Relaxed structures from a DFT study of SnMe(NMe2)3 adsorbed on bare Cu(111)

They can include metastable forms and reference structures, such as a clean host or a free molecule. Learned potentials proposed many of the starting structures, and made any amorphous part.

A slab (C7Cu108H21N3Sn), relaxed in rev-vdW-DF2 with the first 54 atoms held:
140
Lattice="13.2553 0 0 -6.6277 11.4794 0 0 0 30.399" pbc="T T F"
Cu 2.946 0 5.066
Cu 7.364 0 5.066
Cu 11.783 0 5.066
Cu 0.737 1.276 5.066
Cu 5.155 1.276 5.066
Cu 9.574 1.276 5.066
Cu -1.473 2.551 5.066
Cu 2.946 2.551 5.066
Cu 7.364 2.551 5.066
Cu 0.737 3.826 5.066
Cu 5.155 3.826 5.066
Cu 9.574 3.826 5.066
Cu -1.473 5.102 5.066
Cu 2.946 5.102 5.066
Cu 7.364 5.102 5.066
Cu -3.682 6.378 5.066
Cu 0.737 6.378 5.066
Cu 5.155 6.378 5.066
Cu -1.473 7.654 5.066
Cu 2.946 7.654 5.066
Cu 7.364 7.654 5.066
Cu -3.682 8.928 5.066
Cu 0.737 8.928 5.066
Cu 5.155 8.928 5.066
Cu -5.891 10.204 5.066
Cu -1.473 10.204 5.066
Cu 2.946 10.204 5.066
Cu 1.473 0 7.15
Cu 5.891 0 7.15
Cu 10.309 0 7.15
Cu -0.737 1.276 7.15
Cu 3.682 1.276 7.15
Cu 8.1 1.276 7.15
Cu 1.473 2.551 7.15
Cu 5.891 2.551 7.15
Cu 10.309 2.551 7.15
Cu -0.737 3.826 7.15
Cu 3.682 3.826 7.15
Cu 8.1 3.826 7.15
Cu -2.946 5.102 7.15
Cu 1.473 5.102 7.15
Cu 5.891 5.102 7.15
Cu -0.737 6.378 7.15
Cu 3.682 6.378 7.15
Cu 8.1 6.378 7.15
Cu -2.946 7.654 7.15
Cu 1.473 7.654 7.15
Cu 5.891 7.654 7.15
Cu -5.155 8.928 7.15
Cu -0.737 8.928 7.15
Cu 3.682 8.928 7.15
Cu -2.946 10.204 7.15
Cu 1.473 10.204 7.15
Cu 5.891 10.204 7.15
Cu 11.044 1.249 9.208
Cu 2.189 1.265 9.197
Cu 6.618 1.262 9.194
Cu -0.021 2.531 9.194
Cu 4.406 2.541 9.204
Cu 8.831 2.534 9.212
Cu 2.194 3.815 9.2
Cu 6.616 3.806 9.208
Cu 11.033 3.808 9.204
Cu -0.008 5.116 9.247
Cu 4.405 5.085 9.201
Cu 8.829 5.086 9.208
Cu -2.208 6.38 9.212
Cu 6.615 6.353 9.191
Cu 4.406 7.637 9.199
Cu -4.409 7.655 9.249
Cu 6.632 8.926 9.238
Cu 0 10.16 9.236
Cu 4.415 10.184 9.203
Cu -2.212 11.463 9.188
Cu 2.208 11.464 9.202
Cu 2.168 6.362 9.252
Cu -2.244 8.9 9.259
Cu 2.175 8.914 9.254
Cu -4.429 10.174 9.26
Cu 6.639 11.429 9.263
Cu 0.014 7.643 9.36
Cu 7.372 0.042 11.226
Cu 2.968 0.061 11.204
Cu 0.726 3.752 11.232
Cu -1.531 5.059 11.239
Cu 7.303 7.556 11.208
Cu -1.506 10.214 11.225
Cu 0.719 1.263 11.271
Cu 5.159 1.281 11.258
Cu 9.575 1.262 11.284
Cu 2.939 2.547 11.278
Cu 7.356 2.54 11.283
Cu 11.762 2.518 11.268
Cu 5.149 3.801 11.286
Cu 9.549 3.792 11.287
Cu 2.964 5.052 11.255
Cu 7.342 5.054 11.278
Cu 5.125 6.34 11.272
Cu 9.537 6.325 11.274
Cu -1.554 7.629 11.324
Cu 2.944 7.627 11.253
Cu 5.125 8.901 11.264
Cu 2.974 10.216 11.255
Cu 5.151 11.458 11.294
Cu 0.753 6.249 11.512
Cu -3.723 8.927 11.482
Cu 0.766 9.02 11.509
Cu 7.338 10.19 11.475
N -4.835 9.549 13.066
H 7.374 7.702 13.355
H -3.792 11.392 13.376
N 0.652 5.921 13.621
N 0.681 9.352 13.614
H -1.137 4.753 13.689
Sn -0.713 7.647 13.704
H -1.081 10.557 13.667
H 0.369 3.82 13.865
H 2.625 6.665 13.906
C 7.836 8.522 13.936
H 2.637 8.568 13.898
C -4.267 10.572 13.948
H 0.443 11.459 13.853
C -0.124 4.776 14.128
C -0.072 10.514 14.114
H 2.422 4.935 14.219
H 2.474 10.305 14.199
C 1.939 5.923 14.33
C 1.969 9.328 14.319
H -4.646 8.066 14.587
H 7.048 8.951 14.586
H -3.492 10.138 14.614
H -5.048 11.026 14.589
H -0.221 4.816 15.232
H -0.178 10.479 15.217
H 1.812 6.118 15.414
H 1.842 9.143 15.405
C -1.25 7.661 15.838
H -1.882 6.79 16.049
H -1.808 8.579 16.06
H -0.337 7.62 16.447

A slab (C7Cu108H21N3Sn), relaxed in vdW-DF2 with the first 54 atoms held:
140
Lattice="13.7917 0 0 -6.8958 11.9439 0 0 0 31.629" pbc="T T F"
Cu 3.065 0 5.271
Cu 7.662 0 5.271
Cu 12.259 0 5.271
Cu 0.766 1.327 5.271
Cu 5.363 1.327 5.271
Cu 9.961 1.327 5.271
Cu -1.533 2.655 5.271
Cu 3.065 2.655 5.271
Cu 7.662 2.655 5.271
Cu 0.767 3.981 5.271
Cu 5.363 3.981 5.271
Cu 9.961 3.981 5.271
Cu -1.533 5.308 5.271
Cu 3.065 5.308 5.271
Cu 7.662 5.308 5.271
Cu -3.831 6.636 5.271
Cu 0.766 6.636 5.271
Cu 5.363 6.636 5.271
Cu -1.533 7.963 5.271
Cu 3.065 7.963 5.271
Cu 7.662 7.963 5.271
Cu -3.831 9.289 5.271
Cu 0.767 9.289 5.271
Cu 5.363 9.289 5.271
Cu -6.13 10.617 5.271
Cu -1.533 10.617 5.271
Cu 3.065 10.617 5.271
Cu 1.533 0 7.439
Cu 6.13 0 7.439
Cu 10.726 0 7.439
Cu -0.766 1.327 7.439
Cu 3.831 1.327 7.439
Cu 8.428 1.327 7.439
Cu 1.533 2.655 7.439
Cu 6.13 2.655 7.439
Cu 10.726 2.655 7.439
Cu -0.766 3.981 7.439
Cu 3.831 3.981 7.439
Cu 8.428 3.981 7.439
Cu -3.065 5.308 7.439
Cu 1.533 5.308 7.439
Cu 6.13 5.308 7.439
Cu -0.767 6.636 7.439
Cu 3.831 6.636 7.439
Cu 8.428 6.636 7.439
Cu -3.065 7.963 7.439
Cu 1.533 7.963 7.439
Cu 6.13 7.963 7.439
Cu -5.363 9.289 7.439
Cu -0.767 9.289 7.439
Cu 3.831 9.289 7.439
Cu -3.065 10.617 7.439
Cu 1.533 10.617 7.439
Cu 6.13 10.617 7.439
Cu 6.872 6.596 9.544
Cu -2.303 11.919 9.536
Cu 2.265 1.312 9.554
Cu 6.881 1.308 9.553
Cu 11.49 1.286 9.575
Cu -0.032 2.62 9.554
Cu 4.576 2.639 9.569
Cu 9.185 2.628 9.58
Cu 2.276 3.966 9.561
Cu 6.879 3.952 9.576
Cu 11.475 3.953 9.562
Cu -0.01 5.331 9.629
Cu 4.576 5.287 9.563
Cu 9.183 5.285 9.57
Cu -2.289 6.645 9.599
Cu 2.235 6.618 9.633
Cu 4.574 7.941 9.567
Cu -4.594 7.964 9.626
Cu 2.243 9.266 9.639
Cu 6.901 9.283 9.62
Cu -0.001 10.549 9.612
Cu -4.611 10.571 9.646
Cu 4.592 10.586 9.567
Cu 2.296 11.918 9.563
Cu -2.34 9.234 9.667
Cu 6.914 11.866 9.653
Cu 0.008 7.947 9.868
Cu 3.096 0.09 11.622
Cu 7.565 7.819 11.632
Cu -1.587 10.64 11.647
Cu 7.671 0.065 11.66
Cu 0.743 1.294 11.73
Cu 5.369 1.337 11.71
Cu 9.962 1.306 11.743
Cu 3.053 2.648 11.738
Cu 7.649 2.641 11.745
Cu 12.23 2.603 11.724
Cu 0.75 3.864 11.665
Cu 5.351 3.947 11.747
Cu 9.927 3.932 11.747
Cu -1.612 5.235 11.675
Cu 3.086 5.239 11.701
Cu 7.627 5.24 11.738
Cu 5.309 6.585 11.729
Cu 9.898 6.561 11.72
Cu 3.044 7.932 11.707
Cu 5.322 9.249 11.725
Cu 3.099 10.629 11.709
Cu 5.36 11.907 11.758
Cu -1.662 7.921 11.89
Cu -3.893 9.284 11.994
Cu 0.792 6.432 12.056
Cu 0.795 9.448 12.064
Cu 7.599 10.608 12.063
N -5.015 9.914 13.643
H 7.733 8.068 13.941
H -3.969 11.754 13.959
N 0.654 6.2 14.223
N 0.594 9.707 14.226
H -1.184 10.903 14.236
H -1.071 4.931 14.305
Sn -0.809 7.927 14.429
H 0.313 11.821 14.445
H 0.47 4.078 14.466
H 2.595 7.037 14.514
C 8.21 8.86 14.523
C -4.412 10.937 14.534
H 2.565 8.97 14.579
C -0.068 4.996 14.734
C -0.195 10.884 14.701
H 2.495 5.303 14.802
H 2.373 10.7 14.84
C 1.964 6.255 14.929
C 1.887 9.724 14.965
H -4.793 8.396 15.136
H 7.455 9.279 15.203
H -3.62 10.495 15.16
H -5.167 11.369 15.205
H -0.159 5.026 15.83
H -0.325 10.857 15.793
H 1.837 6.429 16.007
H 1.74 9.558 16.042
C -1.063 7.927 16.681
H -1.594 7.022 16.973
H -1.645 8.803 16.966
H -0.082 7.957 17.158
